Relaxed point defects in HfO2 (P42/mnm)

Each is one defect in a periodic cell, named by the atoms that it adds and removes. Nearby atoms may have rearranged, and its site needn't be the most stable one. Unless it was free, the lattice is the bulk crystal's, which may come from another functional.

One O vacancy (Hf32O63), relaxed in r2SCAN:
95
Lattice="0 9.6764 -6.4406 9.6764 9.6764 -12.8813 0 -19.3527 0" pbc="T T T"
O 8.755 0.961 -17.724
O 8.736 5.777 -17.718
O 8.732 10.617 -17.71
O 8.73 15.456 -17.715
O 8.204 -1.472 -16.107
O 8.192 3.362 -16.099
Hf 9.665 4.84 -16.1
O 8.204 8.204 -16.097
O 8.192 13.039 -16.104
Hf 9.665 14.516 -16.103
O 8.736 -3.899 -14.485
Hf 7.259 -2.417 -14.491
O 8.732 0.941 -14.494
Hf 7.252 2.412 -14.49
O 8.73 5.779 -14.488
Hf 7.264 7.264 -14.483
O 8.755 10.637 -14.479
Hf 7.252 12.096 -14.491
O 8.186 -6.308 -12.881
Hf 4.842 -4.834 -12.881
O 6.316 -3.36 -12.881
O 8.202 -1.474 -12.881
O 6.303 1.474 -12.881
O 8.197 3.356 -12.881
O 6.307 6.307 -12.881
O 8.211 8.211 -12.881
O 6.313 11.15 -12.881
Hf 7.252 -7.257 -11.271
O 5.781 -5.781 -11.27
O 3.896 -3.895 -11.27
Hf 7.259 -2.417 -11.271
O 5.777 -0.941 -11.277
O 3.883 0.945 -11.258
Hf 7.252 2.412 -11.272
O 5.771 3.886 -11.274
O 3.886 5.771 -11.274
Hf 7.264 7.264 -11.28
O 5.779 8.73 -11.274
O 3.895 10.618 -11.27
O 6.317 -8.209 -9.664
O 3.363 -6.314 -9.666
Hf 4.84 -4.836 -9.659
O 6.316 -3.36 -9.659
O 3.362 -1.484 -9.659
Hf 4.84 -0.011 -9.659
O 6.317 1.467 -9.658
O 3.363 3.363 -9.656
Hf 4.84 4.84 -9.663
O 6.316 6.316 -9.663
O 3.362 8.192 -9.663
Hf 4.84 9.665 -9.663
O 3.883 -8.732 -8.064
Hf 2.408 -7.269 -8.06
O 3.895 0.941 -8.052
O 5.781 3.896 -8.052
O 3.896 5.781 -8.052
Hf 2.419 7.252 -8.05
O 5.777 -10.617 -8.044
O 5.771 -5.79 -8.048
O 3.886 -3.905 -8.048
Hf 2.412 -2.424 -8.05
O 5.779 -0.946 -8.048
Hf 2.424 2.424 -8.048
O 3.368 -11.167 -6.441
Hf 4.81 -9.667 -6.441
Hf 0.044 -9.633 -6.441
O 3.329 -6.348 -6.441
Hf 0.009 -4.866 -6.441
Hf 4.83 -4.846 -6.441
O 1.474 -3.373 -6.441
O 3.356 -1.479 -6.441
Hf 0.002 0.002 -6.441
Hf 4.832 -0.001 -6.441
O 1.477 1.477 -6.441
O 3.366 3.366 -6.441
O 1.473 6.313 -6.441
Hf 2.419 -12.101 -4.831
O 0.961 -10.598 -4.842
Hf 2.408 -7.269 -4.822
O 0.945 -5.793 -4.817
Hf 2.412 -2.424 -4.832
O 0.941 -0.944 -4.828
Hf 2.424 2.424 -4.833
O 0.941 3.895 -4.83
O 1.467 -13.036 -3.224
Hf 0.004 -9.672 -3.223
O 1.475 -8.201 -3.207
O 1.467 -3.359 -3.217
Hf 0.004 0.004 -3.218
O 1.475 1.475 -3.234
O 0.945 -15.469 -1.624
O 0.941 -10.621 -1.612
O 0.941 -5.781 -1.611
O 0.961 -0.922 -1.598
Hf -0.001 -4.845 0
